Relaxed surfaces of Rh5Pt2 (C2/m)

Miller indices refer to the conventional cell with roughly a = 8.6 Å, b = 3.8 Å, c = 6.1 Å, beta = 98.1°. A slab's termination, or an adsorbate's site, needn't be the most stable one. Unless it was free, the lattice is the bulk crystal's, which may come from another functional.

A (001) slab (6 Pt and 15 Rh atoms), relaxed in r2SCAN:
21
Lattice="3.8357 0 0 -1.9179 4.2972 0 0 0 31.544" pbc="T T F"
Rh 1.918 3.423 7.351
Pt 1.918 0.846 8.052
Rh 0 2.545 8.869
Rh 0 0.002 9.78
Rh 1.918 1.741 10.632
Pt 0 3.453 11.459
Rh 0 0.874 12.343
Rh 1.918 2.559 13.183
Pt 0 4.296 14.065
Rh 0 1.729 14.931
Rh 1.918 3.443 15.772
Rh 1.918 0.859 16.613
Pt 0 2.59 17.479
Rh 0 0.03 18.361
Rh 1.918 1.715 19.201
Pt 0 3.433 20.085
Rh 0 0.848 20.912
Rh 1.918 2.586 21.764
Rh 1.918 0.043 22.675
Pt 0 1.743 23.492
Rh 1.918 3.463 24.193
